Relaxed structures from a DFT study of the reaction Mg (adatom) + Ga (top layer) → Mg (top layer) + Ga (adatom) (an adatom's exchange into the top layer) on clean GaN(11-20)

They can include metastable forms and reference structures, such as a clean host or a free molecule. Learned potentials proposed many of the starting structures, and made any amorphous part.

A slab (Ga40H16MgN40), relaxed in r2SCAN+rVV10 with the first 32 atoms held:
97
Lattice="11.0051 0 0 0 10.3482 0 0 0 22.5" pbc="T T F"
H 3.844 2.071 6
H 9.347 2.071 6
H 1.658 4.658 6
H 7.161 4.658 6
H 3.844 7.245 6
H 9.347 7.245 6
H 1.658 9.832 6
H 7.161 9.832 6
H 1.394 2.281 6.458
H 6.897 2.281 6.458
H 4.109 4.868 6.458
H 9.611 4.868 6.458
H 1.394 7.455 6.458
H 6.897 7.455 6.458
H 4.109 10.042 6.458
H 9.611 10.042 6.458
Ga 0.917 0 7.284
Ga 6.42 0 7.284
N 0.917 1.949 7.284
N 6.42 1.949 7.284
Ga 4.585 2.587 7.284
Ga 10.088 2.587 7.284
N 4.585 4.536 7.284
N 10.088 4.536 7.284
Ga 0.917 5.174 7.284
Ga 6.42 5.174 7.284
N 0.917 7.123 7.284
N 6.42 7.123 7.284
Ga 4.585 7.761 7.284
Ga 10.088 7.761 7.284
N 4.585 9.71 7.284
N 10.088 9.71 7.284
Ga 3.648 0.025 8.872
Ga 9.152 0.021 8.879
N 3.686 1.972 8.888
N 9.189 1.968 8.886
Ga 1.856 2.61 8.866
Ga 7.361 2.613 8.868
N 1.819 4.559 8.883
N 7.32 4.559 8.889
Ga 3.648 5.206 8.865
Ga 9.149 5.209 8.867
N 3.685 7.151 8.899
N 9.199 7.151 8.893
Ga 1.852 7.79 8.874
Ga 7.366 7.787 8.871
N 1.815 9.733 8.897
N 7.319 9.732 8.89
N 0.933 1.974 10.449
N 4.571 4.567 10.448
N 10.069 4.556 10.449
Ga 0.891 5.199 10.433
Ga 0.895 0.024 10.465
Ga 6.418 0.026 10.464
N 6.438 1.978 10.453
Ga 4.603 2.613 10.451
Ga 10.095 2.606 10.455
Ga 6.409 5.209 10.453
N 0.926 7.15 10.479
N 6.436 7.156 10.456
Ga 4.611 7.8 10.467
Ga 10.075 7.792 10.505
N 4.571 9.747 10.459
N 10.069 9.744 10.469
N 1.843 4.554 12.027
Ga 3.655 0.021 12.102
N 3.672 1.971 12.061
N 9.166 1.974 12.061
Ga 1.855 2.602 12.077
Ga 7.353 2.61 12.092
N 7.319 4.551 12.066
Ga 3.66 5.207 12.071
Ga 9.133 5.216 12.069
N 9.179 7.126 12.064
N 3.68 7.158 12.082
Ga 1.848 7.798 12.062
Ga 7.382 7.777 12.095
N 1.826 9.732 12.093
N 7.345 9.73 12.073
Ga 9.182 0.002 12.156
Ga 6.257 0.165 13.435
Ga 4.758 2.744 13.437
Ga 10.251 2.732 13.435
Ga 0.741 5.238 13.396
Ga 6.232 5.327 13.438
Ga 0.689 0.181 13.452
Ga 4.784 7.911 13.532
N 0.943 2.004 13.64
N 6.43 1.979 13.65
N 4.546 4.562 13.649
N 10.057 4.566 13.647
N 4.589 9.74 13.646
N 6.462 7.131 13.658
Mg 10.143 7.819 13.713
N 10.063 9.774 13.726
N 1.077 7.054 13.773
Ga 2.581 7.229 14.913
